Relaxed structures from a DFT study of a neutral Te atom on Si's site in H-covered Si(001)-2×1

They can include metastable forms and reference structures, such as a clean host or a free molecule. Learned potentials proposed many of the starting structures, and made any amorphous part.

A slab (H48Si223Te), relaxed in r2SCAN+rVV10 with the first 64 atoms held:
272
Lattice="15.3748 0 0 0 15.3748 0 0 0 32.5" pbc="T T F"
H 1.133 1.922 6
H 2.711 1.922 6
H 4.977 1.922 6
H 6.554 1.922 6
H 8.82 1.922 6
H 10.398 1.922 6
H 12.664 1.922 6
H 14.242 1.922 6
H 1.133 5.766 6
H 2.711 5.766 6
H 4.977 5.766 6
H 6.554 5.766 6
H 8.82 5.766 6
H 10.398 5.766 6
H 12.664 5.766 6
H 14.242 5.766 6
H 1.133 9.609 6
H 2.711 9.609 6
H 4.977 9.609 6
H 6.554 9.609 6
H 8.82 9.609 6
H 10.398 9.609 6
H 12.664 9.609 6
H 14.242 9.609 6
H 1.133 13.453 6
H 2.711 13.453 6
H 4.977 13.453 6
H 6.554 13.453 6
H 8.82 13.453 6
H 10.398 13.453 6
H 12.664 13.453 6
H 14.242 13.453 6
Si 0 1.922 6.968
Si 3.844 1.922 6.968
Si 7.687 1.922 6.968
Si 11.531 1.922 6.968
Si 0 5.766 6.968
Si 3.844 5.766 6.968
Si 7.687 5.766 6.968
Si 11.531 5.766 6.968
Si 0 9.609 6.968
Si 3.844 9.609 6.968
Si 7.687 9.609 6.968
Si 11.531 9.609 6.968
Si 0 13.453 6.968
Si 3.844 13.453 6.968
Si 7.687 13.453 6.968
Si 11.531 13.453 6.968
Si 0 0 8.327
Si 3.844 0 8.327
Si 7.687 0 8.327
Si 11.531 0 8.327
Si 0 3.844 8.327
Si 3.844 3.844 8.327
Si 7.687 3.844 8.327
Si 11.531 3.844 8.327
Si 0 7.687 8.327
Si 3.844 7.687 8.327
Si 7.687 7.687 8.327
Si 11.531 7.687 8.327
Si 0 11.531 8.327
Si 3.844 11.531 8.327
Si 7.687 11.531 8.327
Si 11.531 11.531 8.327
Si 1.922 0 9.681
Si 5.766 0 9.688
Si 9.609 0 9.681
Si 13.453 0 9.688
Si 1.922 3.844 9.681
Si 5.766 3.844 9.687
Si 9.609 3.844 9.681
Si 13.453 3.844 9.687
Si 1.922 7.687 9.681
Si 5.766 7.687 9.687
Si 9.609 7.687 9.681
Si 13.453 7.687 9.687
Si 1.922 11.531 9.681
Si 5.766 11.531 9.688
Si 9.609 11.531 9.681
Si 13.453 11.531 9.688
Si 1.922 1.922 11.037
Si 5.766 1.922 11.048
Si 9.609 1.922 11.036
Si 13.452 1.923 11.048
Si 1.922 5.765 11.037
Si 5.766 5.765 11.049
Si 9.609 5.765 11.036
Si 13.453 5.765 11.048
Si 1.922 9.609 11.037
Si 5.766 9.609 11.048
Si 9.609 9.609 11.036
Si 13.453 9.609 11.048
Si 1.922 13.453 11.038
Si 5.766 13.453 11.049
Si 9.609 13.453 11.037
Si 13.453 13.453 11.049
Si 0.006 1.923 12.4
Si 3.837 1.922 12.401
Si 7.695 1.922 12.401
Si 11.524 1.922 12.401
Si 0.007 5.765 12.401
Si 3.837 5.765 12.401
Si 7.695 5.765 12.401
Si 11.524 5.765 12.401
Si 0.007 9.608 12.401
Si 3.837 9.609 12.401
Si 7.695 9.608 12.401
Si 11.524 9.609 12.401
Si 0.007 13.454 12.402
Si 3.837 13.453 12.402
Si 7.695 13.453 12.402
Si 11.524 13.453 12.402
Si 0.01 0.003 13.759
Si 3.835 0.001 13.761
Si 7.699 0.001 13.76
Si 11.52 0.001 13.76
Si 0.011 3.844 13.761
Si 3.833 3.844 13.761
Si 7.698 3.844 13.761
Si 11.52 3.844 13.76
Si 0.011 7.686 13.76
Si 3.833 7.687 13.761
Si 7.698 7.687 13.761
Si 11.52 7.687 13.76
Si 0.01 11.529 13.759
Si 3.833 11.53 13.761
Si 7.698 11.53 13.76
Si 11.519 11.53 13.76
Si 1.922 0.004 15.139
Si 5.768 0.001 15.098
Si 9.609 0 15.143
Si 13.452 0 15.096
Si 1.922 3.845 15.143
Si 5.766 3.844 15.097
Si 9.609 3.843 15.143
Si 13.453 3.844 15.097
Si 1.922 7.687 15.142
Si 5.766 7.687 15.097
Si 9.609 7.687 15.143
Si 13.453 7.686 15.096
Si 1.921 11.53 15.14
Si 5.766 11.53 15.097
Si 9.609 11.529 15.143
Si 13.453 11.528 15.096
Si 5.769 1.924 16.449
Si 13.454 1.922 16.447
Si 5.766 5.765 16.448
Si 13.452 5.765 16.447
Si 5.766 9.608 16.448
Si 13.451 9.606 16.447
Si 5.766 13.453 16.445
Si 13.451 13.451 16.443
Si 1.926 1.924 16.512
Si 9.61 1.922 16.513
Si 1.923 5.766 16.512
Si 9.609 5.765 16.512
Si 1.921 9.608 16.511
Si 9.608 9.607 16.512
Si 1.918 13.456 16.502
Si 9.608 13.452 16.509
Si 3.883 1.928 17.843
Si 7.656 1.924 17.843
Si 11.566 1.919 17.839
Si 15.344 1.918 17.836
Si 3.88 5.77 17.84
Si 7.654 5.766 17.84
Si 11.564 5.764 17.84
Si 15.341 5.764 17.837
Si 3.876 9.613 17.837
Si 7.653 9.608 17.841
Si 11.564 9.606 17.839
Si 15.339 9.607 17.837
Si 7.654 13.45 17.838
Si 11.565 13.447 17.834
Si 3.871 13.459 17.826
Si 15.34 13.451 17.832
Si 3.891 0 19.191
Si 7.645 3.848 19.205
Si 11.583 3.842 19.199
Si 15.335 3.839 19.193
Si 3.902 3.853 19.205
Si 3.894 7.692 19.2
Si 7.638 7.684 19.202
Si 11.574 7.685 19.201
Si 15.325 7.684 19.198
Si 3.884 11.542 19.184
Si 7.636 11.53 19.2
Si 11.571 11.527 19.197
Si 15.323 11.53 19.194
Si 7.639 15.373 19.196
Si 11.582 15.368 19.192
Si 15.327 15.37 19.194
Si 1.918 11.534 20.448
Si 9.613 15.364 20.449
Si 1.923 -0.001 20.452
Si 1.928 3.844 20.458
Si 9.616 3.836 20.467
Si 1.922 7.69 20.455
Si 9.605 7.695 20.466
Si 9.605 11.51 20.462
Si 5.762 0.001 20.647
Si 13.462 3.827 20.646
Si 5.75 11.541 20.638
Si 13.448 11.53 20.647
Si 13.455 15.363 20.649
Si 5.779 3.855 20.67
Si 5.766 7.714 20.659
Si 13.449 7.682 20.654
Si 1.927 1.92 21.775
Si 9.62 1.905 21.776
Si 1.929 5.768 21.777
Si 9.632 5.771 21.788
Si 1.916 9.614 21.773
Si 9.551 9.599 21.807
Si 9.603 13.441 21.77
Si 1.92 13.453 21.774
Si 5.768 1.918 22.047
Si 13.46 1.907 22.046
Si 13.472 5.748 22.037
Si 5.776 9.64 22.044
Si 13.447 9.608 22.044
Si 5.764 13.455 22.043
Si 5.759 5.798 22.065
Si 13.448 13.445 22.052
Si 0.118 1.918 23.276
Si 3.734 1.919 23.278
Si 7.805 1.886 23.265
Si 11.431 1.897 23.278
Si 7.816 5.649 23.27
Si 11.446 5.707 23.278
Si 0.122 5.763 23.281
Si 3.727 5.771 23.295
Si 0.106 9.613 23.275
Si 3.733 9.616 23.262
Si 7.764 9.557 23.316
Si 11.4 9.635 23.264
Si 7.796 13.44 23.272
Si 11.409 13.437 23.275
Si 0.111 13.452 23.276
Si 3.73 13.452 23.274
Si 0.722 3.839 24.499
Si 3.128 3.838 24.502
Si 8.428 3.761 24.529
Si 10.821 3.799 24.524
Si 0.716 7.693 24.496
Si 3.122 7.704 24.497
Si 11.027 7.672 24.489
Si 0.717 11.532 24.497
Si 3.123 11.529 24.492
Si 8.369 11.508 24.472
Si 10.775 11.532 24.506
Si 0.72 15.372 24.498
Si 3.126 15.371 24.497
Si 8.404 15.351 24.49
Si 10.808 15.355 24.497
Te 8.488 7.402 25.081
H 9.227 5.877 25.813
H 0.181 0 25.89
H 7.836 3.745 25.897
H 0.182 3.84 25.891
H 3.664 3.836 25.896
H 11.375 3.808 25.909
H 0.175 7.69 25.888
H 3.658 7.706 25.891
H 11.586 7.663 25.872
H 0.177 11.531 25.889
H 3.661 11.527 25.885
H 7.854 11.547 25.875
H 11.323 11.525 25.896
H 3.664 15.371 25.89
H 7.863 15.368 25.882
H 11.348 15.356 25.889

A slab (H48Si223Te), relaxed in r2SCAN+rVV10 with the first 64 atoms held:
272
Lattice="15.3748 0 0 0 15.3748 0 0 0 32.5" pbc="T T F"
H 1.133 1.922 6
H 2.711 1.922 6
H 4.977 1.922 6
H 6.554 1.922 6
H 8.82 1.922 6
H 10.398 1.922 6
H 12.664 1.922 6
H 14.242 1.922 6
H 1.133 5.766 6
H 2.711 5.766 6
H 4.977 5.766 6
H 6.554 5.766 6
H 8.82 5.766 6
H 10.398 5.766 6
H 12.664 5.766 6
H 14.242 5.766 6
H 1.133 9.609 6
H 2.711 9.609 6
H 4.977 9.609 6
H 6.554 9.609 6
H 8.82 9.609 6
H 10.398 9.609 6
H 12.664 9.609 6
H 14.242 9.609 6
H 1.133 13.453 6
H 2.711 13.453 6
H 4.977 13.453 6
H 6.554 13.453 6
H 8.82 13.453 6
H 10.398 13.453 6
H 12.664 13.453 6
H 14.242 13.453 6
Si 0 1.922 6.968
Si 3.844 1.922 6.968
Si 7.687 1.922 6.968
Si 11.531 1.922 6.968
Si 0 5.766 6.968
Si 3.844 5.766 6.968
Si 7.687 5.766 6.968
Si 11.531 5.766 6.968
Si 0 9.609 6.968
Si 3.844 9.609 6.968
Si 7.687 9.609 6.968
Si 11.531 9.609 6.968
Si 0 13.453 6.968
Si 3.844 13.453 6.968
Si 7.687 13.453 6.968
Si 11.531 13.453 6.968
Si 0 0 8.327
Si 3.844 0 8.327
Si 7.687 0 8.327
Si 11.531 0 8.327
Si 0 3.844 8.327
Si 3.844 3.844 8.327
Si 7.687 3.844 8.327
Si 11.531 3.844 8.327
Si 0 7.687 8.327
Si 3.844 7.687 8.327
Si 7.687 7.687 8.327
Si 11.531 7.687 8.327
Si 0 11.531 8.327
Si 3.844 11.531 8.327
Si 7.687 11.531 8.327
Si 11.531 11.531 8.327
Si 1.922 0 9.683
Si 5.766 0 9.687
Si 9.609 0 9.681
Si 13.452 0.001 9.686
Si 1.922 3.844 9.682
Si 5.766 3.844 9.687
Si 9.609 3.844 9.681
Si 13.453 3.844 9.687
Si 1.922 7.687 9.682
Si 5.766 7.687 9.687
Si 9.609 7.687 9.681
Si 13.453 7.688 9.687
Si 1.922 11.531 9.683
Si 5.766 11.531 9.687
Si 9.609 11.531 9.681
Si 13.452 11.53 9.686
Si 1.922 1.922 11.039
Si 5.767 1.922 11.048
Si 9.61 1.922 11.037
Si 13.453 1.922 11.048
Si 1.922 5.765 11.039
Si 5.767 5.766 11.048
Si 9.609 5.765 11.037
Si 13.452 5.766 11.048
Si 1.922 9.609 11.039
Si 5.768 9.609 11.048
Si 9.61 9.609 11.037
Si 13.453 9.609 11.048
Si 1.92 13.453 11.04
Si 5.767 13.453 11.047
Si 9.609 13.453 11.036
Si 13.448 13.454 11.043
Si 0.006 1.922 12.403
Si 3.84 1.922 12.401
Si 7.696 1.922 12.402
Si 11.524 1.922 12.402
Si 0.005 5.765 12.402
Si 3.839 5.766 12.402
Si 7.695 5.765 12.402
Si 11.524 5.766 12.402
Si 0.006 9.609 12.403
Si 3.84 9.609 12.401
Si 7.696 9.609 12.402
Si 11.524 9.609 12.402
Si 3.84 13.453 12.401
Si 7.695 13.453 12.401
Si 11.523 13.453 12.401
Si 15.372 13.453 12.397
Si 3.84 0 13.76
Si 7.701 0 13.761
Si 11.52 0 13.76
Si 0.008 3.845 13.763
Si 3.837 3.844 13.76
Si 7.699 3.844 13.762
Si 11.52 3.844 13.761
Si 0.008 7.686 13.762
Si 3.837 7.688 13.76
Si 7.699 7.687 13.761
Si 11.52 7.687 13.761
Si 0.003 11.534 13.758
Si 3.84 11.53 13.759
Si 7.7 11.531 13.761
Si 11.52 11.532 13.76
Si 0.003 15.373 13.758
Si 5.772 0.001 15.101
Si 9.611 0 15.144
Si 13.447 0.004 15.102
Si 1.923 3.844 15.137
Si 5.769 3.844 15.1
Si 9.61 3.844 15.143
Si 13.449 3.846 15.102
Si 1.923 7.687 15.137
Si 5.769 7.687 15.1
Si 9.61 7.687 15.144
Si 13.449 7.685 15.102
Si 1.92 11.538 15.126
Si 5.772 11.53 15.101
Si 9.611 11.531 15.144
Si 13.447 11.526 15.102
Si 1.92 15.368 15.126
Si 13.459 13.453 16.445
Si 1.913 1.911 16.488
Si 5.77 1.923 16.452
Si 9.609 1.922 16.513
Si 13.44 1.927 16.457
Si 1.927 5.765 16.505
Si 5.767 5.766 16.45
Si 9.611 5.765 16.513
Si 13.447 5.765 16.457
Si 1.913 9.62 16.488
Si 5.77 9.608 16.452
Si 9.609 9.609 16.513
Si 13.441 9.603 16.457
Si 1.941 13.453 16.502
Si 5.779 13.453 16.453
Si 9.614 13.453 16.513
Si 3.861 1.905 17.813
Si 7.662 1.923 17.848
Si 15.341 1.918 17.826
Si 3.879 5.765 17.839
Si 7.658 5.765 17.842
Si 15.346 5.765 17.832
Si 3.861 9.627 17.813
Si 7.662 9.607 17.847
Si 15.342 9.611 17.827
Si 3.894 13.454 17.844
Si 11.571 13.453 17.836
Si 15.36 13.452 17.818
Si 11.551 1.934 17.859
Si 11.557 5.765 17.854
Si 11.551 9.597 17.859
Si 7.665 13.453 17.85
Si 3.911 0.004 19.2
Si 7.656 0.004 19.211
Si 11.591 -0.002 19.198
Si 3.868 3.818 19.168
Si 7.642 3.85 19.205
Si 15.32 3.839 19.184
Si 11.553 3.859 19.234
Si 3.868 7.712 19.167
Si 7.642 7.68 19.204
Si 11.552 7.672 19.235
Si 15.321 7.691 19.185
Si 3.912 11.528 19.199
Si 7.656 11.527 19.21
Si 11.591 11.532 19.197
Si 15.351 11.536 19.179
Si 15.35 15.368 19.178
Si 1.938 -0.002 20.449
Si 1.912 3.836 20.444
Si 1.912 7.694 20.445
Si 1.94 11.533 20.45
Si 9.63 -0.001 20.468
Si 9.578 3.854 20.527
Si 9.577 7.676 20.528
Si 9.63 11.531 20.467
Si 5.737 3.81 20.599
Si 13.454 3.842 20.648
Si 5.737 7.722 20.599
Si 13.454 7.689 20.649
Si 13.483 11.543 20.627
Si 13.483 15.361 20.628
Si 5.786 0.009 20.669
Si 5.786 11.524 20.668
Si 1.943 1.919 21.771
Si 9.65 1.913 21.807
Si 1.87 5.765 21.752
Si 5.578 5.767 21.841
Si 1.944 9.612 21.77
Si 9.648 9.618 21.806
Si 1.942 13.453 21.773
Si 9.632 13.452 21.788
Si 9.623 5.764 21.906
Si 13.498 1.901 22.016
Si 13.439 5.765 22.039
Si 13.497 9.629 22.016
Si 13.48 13.453 22.036
Si 5.797 1.939 22.071
Si 5.795 9.593 22.07
Si 5.786 13.453 22.056
Si 3.677 5.765 23.224
Si 0.136 1.915 23.269
Si 3.749 1.924 23.28
Si 7.857 1.887 23.312
Si 11.495 1.89 23.265
Si 0.086 5.765 23.277
Si 0.136 9.616 23.268
Si 3.748 9.607 23.281
Si 7.854 9.643 23.31
Si 11.493 9.639 23.265
Si 0.134 13.453 23.273
Si 3.749 13.453 23.279
Si 7.821 13.452 23.285
Si 11.455 13.451 23.274
Si 11.466 5.764 23.37
Te 7.633 5.763 23.714
Si 3.141 0 24.499
Si 0.716 3.844 24.488
Si 3.123 3.853 24.476
Si 0.715 7.687 24.487
Si 3.122 7.677 24.476
Si 0.736 11.533 24.495
Si 3.141 11.53 24.499
Si 10.853 11.537 24.5
Si 8.45 11.556 24.51
Si 8.453 15.348 24.509
Si 0.736 15.373 24.496
Si 10.856 15.365 24.499
Si 11.017 3.768 24.564
Si 11.014 7.76 24.562
Si 8.699 3.52 24.742
Si 8.694 8.006 24.736
H 0.195 0 25.888
H 3.678 0.001 25.892
H 0.184 3.835 25.883
H 11.645 3.761 25.917
H 3.672 3.888 25.864
H 3.672 7.64 25.864
H 0.182 7.697 25.882
H 11.64 7.768 25.917
H 0.194 11.53 25.887
H 3.678 11.53 25.892
H 7.913 11.547 25.903
H 11.4 11.533 25.889
H 7.918 15.358 25.903
H 11.402 15.369 25.889
H 8.137 3.552 26.122
H 8.131 7.973 26.115

A slab (H48Si223Te), relaxed in r2SCAN+rVV10 with the first 64 atoms held:
272
Lattice="15.3748 0 0 0 15.3748 0 0 0 32.5" pbc="T T F"
H 1.133 1.922 6
H 2.711 1.922 6
H 4.977 1.922 6
H 6.554 1.922 6
H 8.82 1.922 6
H 10.398 1.922 6
H 12.664 1.922 6
H 14.242 1.922 6
H 1.133 5.766 6
H 2.711 5.766 6
H 4.977 5.766 6
H 6.554 5.766 6
H 8.82 5.766 6
H 10.398 5.766 6
H 12.664 5.766 6
H 14.242 5.766 6
H 1.133 9.609 6
H 2.711 9.609 6
H 4.977 9.609 6
H 6.554 9.609 6
H 8.82 9.609 6
H 10.398 9.609 6
H 12.664 9.609 6
H 14.242 9.609 6
H 1.133 13.453 6
H 2.711 13.453 6
H 4.977 13.453 6
H 6.554 13.453 6
H 8.82 13.453 6
H 10.398 13.453 6
H 12.664 13.453 6
H 14.242 13.453 6
Si 0 1.922 6.968
Si 3.844 1.922 6.968
Si 7.687 1.922 6.968
Si 11.531 1.922 6.968
Si 0 5.766 6.968
Si 3.844 5.766 6.968
Si 7.687 5.766 6.968
Si 11.531 5.766 6.968
Si 0 9.609 6.968
Si 3.844 9.609 6.968
Si 7.687 9.609 6.968
Si 11.531 9.609 6.968
Si 0 13.453 6.968
Si 3.844 13.453 6.968
Si 7.687 13.453 6.968
Si 11.531 13.453 6.968
Si 0 0 8.327
Si 3.844 0 8.327
Si 7.687 0 8.327
Si 11.531 0 8.327
Si 0 3.844 8.327
Si 3.844 3.844 8.327
Si 7.687 3.844 8.327
Si 11.531 3.844 8.327
Si 0 7.687 8.327
Si 3.844 7.687 8.327
Si 7.687 7.687 8.327
Si 11.531 7.687 8.327
Si 0 11.531 8.327
Si 3.844 11.531 8.327
Si 7.687 11.531 8.327
Si 11.531 11.531 8.327
Si 1.922 0 9.682
Si 5.766 0 9.687
Si 9.609 0 9.682
Si 13.453 0.002 9.684
Si 1.922 3.843 9.682
Si 5.766 3.844 9.687
Si 9.609 3.843 9.682
Si 13.453 3.843 9.687
Si 1.922 7.688 9.682
Si 5.766 7.687 9.687
Si 9.609 7.688 9.682
Si 13.453 7.688 9.687
Si 1.922 11.531 9.682
Si 5.766 11.531 9.687
Si 9.609 11.531 9.682
Si 13.453 11.53 9.684
Si 1.922 1.921 11.039
Si 5.766 1.922 11.048
Si 9.61 1.922 11.039
Si 13.453 1.922 11.047
Si 1.921 5.766 11.038
Si 5.766 5.765 11.048
Si 9.61 5.765 11.038
Si 13.453 5.765 11.046
Si 1.922 9.609 11.039
Si 5.766 9.609 11.048
Si 9.61 9.609 11.039
Si 13.453 9.61 11.047
Si 1.922 13.453 11.039
Si 5.766 13.453 11.047
Si 9.609 13.453 11.039
Si 13.452 13.454 11.037
Si 0.006 1.921 12.403
Si 3.839 1.921 12.403
Si 7.693 1.922 12.403
Si 11.526 1.921 12.402
Si 0.005 5.766 12.401
Si 3.838 5.765 12.402
Si 7.694 5.766 12.402
Si 11.527 5.765 12.401
Si 0.005 9.61 12.402
Si 3.839 9.609 12.403
Si 7.693 9.609 12.403
Si 11.525 9.609 12.403
Si -0.001 13.454 12.394
Si 3.84 13.452 12.402
Si 7.692 13.453 12.402
Si 11.53 13.453 12.395
Si 3.836 -0.001 13.762
Si 7.696 0 13.762
Si 0.008 3.844 13.761
Si 3.835 3.844 13.762
Si 7.698 3.845 13.762
Si 11.523 3.843 13.761
Si 0.008 7.688 13.761
Si 3.834 7.686 13.762
Si 7.697 7.686 13.762
Si 11.523 7.686 13.762
Si 0.004 11.537 13.756
Si 3.837 11.53 13.762
Si 7.696 11.532 13.762
Si 11.526 11.535 13.757
Si 0.005 15.371 13.758
Si 11.525 15.37 13.757
Si 5.766 0 15.106
Si 13.452 0.001 15.103
Si 1.921 3.843 15.137
Si 5.767 3.844 15.101
Si 9.611 3.842 15.139
Si 13.453 3.845 15.103
Si 1.92 7.689 15.137
Si 5.766 7.687 15.101
Si 9.611 7.688 15.139
Si 13.452 7.686 15.103
Si 1.917 11.54 15.128
Si 5.767 11.53 15.106
Si 9.614 11.538 15.132
Si 13.453 11.529 15.103
Si 1.918 15.367 15.131
Si 9.614 15.368 15.132
Si 1.912 1.912 16.492
Si 5.767 1.925 16.456
Si 9.62 1.913 16.496
Si 13.452 1.925 16.456
Si 1.92 5.766 16.504
Si 5.767 5.765 16.454
Si 9.611 5.764 16.508
Si 13.452 5.765 16.456
Si 1.91 9.621 16.489
Si 5.767 9.605 16.457
Si 9.62 9.618 16.494
Si 13.452 9.605 16.456
Si 1.93 13.452 16.508
Si 5.768 13.452 16.461
Si 9.605 13.453 16.51
Si 13.454 13.452 16.452
Si 3.862 1.91 17.825
Si 7.67 1.908 17.829
Si 11.56 1.925 17.844
Si 15.346 1.922 17.839
Si 3.87 5.768 17.837
Si 7.662 5.763 17.842
Si 11.559 5.765 17.845
Si 15.348 5.764 17.842
Si 3.859 9.625 17.821
Si 7.671 9.618 17.828
Si 11.56 9.605 17.843
Si 15.346 9.607 17.839
Si 11.558 13.453 17.836
Si 15.352 13.45 17.832
Si 3.878 13.454 17.853
Si 7.657 13.451 17.854
Si 3.897 0.008 19.211
Si 7.644 0.004 19.213
Si 11.575 -0.001 19.195
Si 3.85 3.831 19.172
Si 7.681 3.829 19.178
Si 11.571 3.847 19.21
Si 15.33 3.844 19.203
Si 3.848 7.707 19.166
Si 7.681 7.699 19.177
Si 11.572 7.683 19.21
Si 15.332 7.684 19.204
Si 3.893 11.526 19.21
Si 7.641 11.522 19.212
Si 11.573 11.532 19.195
Si 15.335 11.531 19.192
Si 15.337 15.37 19.192
Si 1.925 0 20.465
Si 9.614 0.002 20.47
Si 5.762 3.583 20.485
Si 1.916 3.843 20.483
Si 9.612 3.849 20.496
Si 1.919 7.686 20.482
Si 9.613 7.679 20.497
Si 5.758 7.96 20.472
Si 1.923 11.529 20.465
Si 9.611 11.527 20.469
Si 13.456 11.538 20.631
Si 13.457 15.364 20.631
Si 5.771 0.001 20.673
Si 13.455 3.841 20.652
Si 13.453 7.687 20.652
Si 5.767 11.53 20.672
Si 1.921 1.917 21.798
Si 9.619 1.918 21.806
Si 1.89 5.765 21.81
Si 9.639 5.763 21.839
Si 1.921 9.611 21.799
Si 9.617 9.61 21.805
Si 1.924 13.451 21.784
Si 9.613 13.451 21.786
Si 13.459 1.902 22.022
Si 13.455 5.764 22.048
Si 13.457 9.626 22.022
Si 13.456 13.451 22.036
Si 5.774 1.89 22.107
Te 5.778 5.769 22.136
Si 5.77 9.64 22.104
Si 5.77 13.452 22.064
Si 0.092 1.903 23.276
Si 3.718 1.916 23.318
Si 7.826 1.921 23.331
Si 11.454 1.898 23.278
Si 0.087 5.765 23.303
Si 11.455 5.763 23.316
Si 0.091 9.628 23.276
Si 3.718 9.61 23.32
Si 7.822 9.605 23.327
Si 11.451 9.626 23.277
Si 11.43 13.45 23.275
Si 0.108 13.452 23.275
Si 3.73 13.451 23.288
Si 7.809 13.451 23.291
Si 3.493 5.763 23.499
Si 8.056 5.758 23.553
Si 0.641 3.817 24.522
Si 10.918 3.808 24.533
Si 0.639 7.713 24.522
Si 10.911 7.717 24.532
Si 0.704 11.54 24.505
Si 3.108 11.543 24.518
Si 8.43 11.542 24.519
Si 10.834 11.538 24.507
Si 0.704 15.365 24.506
Si 3.108 15.359 24.518
Si 8.433 15.358 24.521
Si 10.837 15.361 24.507
Si 3.037 3.772 24.608
Si 8.526 3.762 24.639
Si 3.036 7.753 24.609
Si 8.518 7.761 24.633
H 0.068 3.816 25.901
H 11.508 3.802 25.906
H 0.066 7.714 25.901
H 11.496 7.724 25.906
H 0.157 11.539 25.895
H 3.64 11.545 25.913
H 7.9 11.546 25.916
H 11.38 11.537 25.897
H 0.158 15.367 25.896
H 3.641 15.359 25.912
H 7.904 15.355 25.917
H 11.384 15.361 25.896
H 8.01 3.735 26.038
H 3.562 3.769 26.005
H 3.56 7.758 26.006
H 8.004 7.789 26.033
